Relaxed surfaces of ScIr (Pm-3m)

Miller indices refer to the conventional cell with roughly a = 3.2 Å. A slab's termination, or an adsorbate's site, needn't be the most stable one. Unless it was free, the lattice is the bulk crystal's, which may come from another functional.

A (320) slab (30 Ir and 30 Sc atoms), relaxed in r2SCAN:
60
Lattice="3.212 0 0 0 23.162 0 0 0 28.2627" pbc="T T F"
Ir 1.606 22.887 7.847
Sc 0 1.8 7.947
Sc 0 13.687 7.869
Ir 1.606 3.977 8.54
Ir 1.606 15.645 8.494
Sc 0 6.187 8.646
Sc 0 17.882 8.689
Ir 1.606 8.353 9.259
Sc 0 10.571 9.434
Ir 1.606 19.908 9.405
Sc 0 22.17 9.752
Ir 1.606 12.851 9.898
Ir 1.606 1.29 10.25
Sc 0 3.524 10.602
Sc 0 15.172 10.579
Ir 1.606 5.77 10.972
Ir 1.606 17.38 11.038
Sc 0 7.996 11.34
Sc 0 19.583 11.538
Ir 1.606 10.271 11.723
Ir 1.606 21.796 12.067
Sc 0 12.46 12.189
Sc 0 0.847 12.436
Ir 1.606 14.69 12.78
Ir 1.606 3.092 12.856
Sc 0 5.348 13.191
Sc 0 16.938 13.275
Ir 1.606 7.586 13.586
Ir 1.606 19.135 13.819
Sc 0 9.822 13.987
Sc 0 21.357 14.276
Ir 1.606 12.045 14.443
Ir 1.606 0.432 14.677
Sc 0 14.241 14.987
Sc 0 2.67 15.071
Ir 1.606 4.926 15.406
Ir 1.606 16.49 15.482
Sc 0 7.17 15.827
Sc 0 18.719 16.073
Ir 1.606 9.384 16.195
Ir 1.606 20.908 16.539
Sc 0 11.596 16.725
Sc 0 0.022 16.922
Ir 1.606 13.8 17.225
Ir 1.606 2.247 17.29
Sc 0 4.494 17.661
Sc 0 16.008 17.684
Ir 1.606 6.727 18.013
Ir 1.606 18.328 18.364
Sc 0 9.01 18.51
Sc 0 20.609 18.829
Ir 1.606 11.272 18.857
Ir 1.606 22.827 19.004
Sc 0 1.831 19.617
Sc 0 13.297 19.573
Ir 1.606 4.041 19.723
Ir 1.606 15.534 19.769
Sc 0 6.218 20.316
Ir 1.606 8.292 20.416
Sc 0 17.493 20.394

A (320) slab (15 Ir and 15 Sc atoms), relaxed in r2SCAN with the first 12 atoms held:
30
Lattice="3.212 0 0 0 11.581 0 0 0 27.8173" pbc="T T F"
Sc 0 8.018 11.459
Ir 1.606 10.245 11.904
Sc 0 0.891 12.35
Ir 1.606 3.118 12.795
Sc 0 5.345 13.24
Ir 1.606 7.572 13.686
Sc 0 9.799 14.131
Ir 1.606 0.445 14.577
Sc 0 2.673 15.022
Ir 1.606 4.9 15.468
Sc 0 7.127 15.913
Ir 1.606 9.354 16.358
Ir 1.606 11.406 7.717
Sc 0 1.887 7.871
Ir 1.606 4.046 8.506
Sc 0 6.246 8.674
Ir 1.606 8.321 9.334
Sc 0 10.615 9.607
Ir 1.606 1.331 10.156
Sc 0 3.571 10.559
Ir 1.606 5.803 11.02
Sc 0 0.02 16.814
Ir 1.606 2.237 17.257
Sc 0 4.45 17.664
Ir 1.606 6.757 18.23
Sc 0 9.018 18.664
Ir 1.606 11.236 18.897
Sc 0 1.748 19.593
Ir 1.606 3.995 19.754
Sc 0 5.981 20.306

A (311) slab (30 Ir and 30 Sc atoms), relaxed in r2SCAN:
60
Lattice="7.8677 0 0 -2.6226 8.6981 0 0 0 29.4268" pbc="T T F"
Sc 0.112 0.033 7.538
Ir 2.566 0.788 8.188
Ir 1.247 5.097 8.189
Sc 5.12 1.674 8.387
Sc 3.866 5.787 8.396
Ir -0.201 2.211 8.925
Ir -1.56 6.75 8.922
Sc 1.206 7.47 9.242
Sc 2.456 3.119 9.323
Ir 3.82 8.266 9.769
Ir 5.086 3.911 9.856
Sc -0.13 4.717 10.286
Sc 1.246 0.363 10.385
Ir 3.895 1.161 10.828
Ir 2.554 5.526 10.815
Sc 6.503 1.958 11.296
Sc 5.185 6.311 11.292
Ir 1.267 2.775 11.818
Ir -0.025 7.087 11.797
Sc 2.579 7.892 12.239
Sc 3.895 3.548 12.259
Ir 6.53 4.341 12.782
Ir 5.205 8.687 12.79
Sc 1.287 5.135 13.246
Sc 2.606 0.783 13.258
Ir 5.226 1.574 13.741
Ir 3.911 5.926 13.73
Sc -0.003 2.376 14.234
Sc -1.314 6.716 14.228
Ir 2.62 3.161 14.72
Ir 1.314 7.514 14.706
Sc 5.248 3.959 15.198
Sc 3.937 8.299 15.192
Ir 1.33 0.403 15.686
Ir 0.023 4.749 15.696
Sc 3.951 1.194 16.168
Sc 2.647 5.54 16.18
Ir 6.596 1.988 16.636
Ir 5.272 6.334 16.644
Sc 1.355 2.783 17.188
Sc 0.039 7.127 17.168
Ir 3.959 3.588 17.63
Ir 2.666 7.9 17.609
Sc 0.053 0.019 18.131
Sc -1.251 4.364 18.135
Ir 2.661 0.816 18.599
Ir 1.38 5.149 18.611
Sc 5.31 1.614 19.042
Sc 4.064 5.958 19.14
Ir -1.152 6.764 19.571
Ir 0.114 2.409 19.658
Sc 1.478 7.556 20.103
Sc 2.728 3.205 20.185
Ir 5.494 3.925 20.505
Ir 4.134 8.464 20.502
Sc 1.436 0.303 21.04
Sc 0.068 4.887 21.031
Ir 3.991 1.188 21.238
Ir 2.686 5.577 21.238
Sc 6.444 1.944 21.889
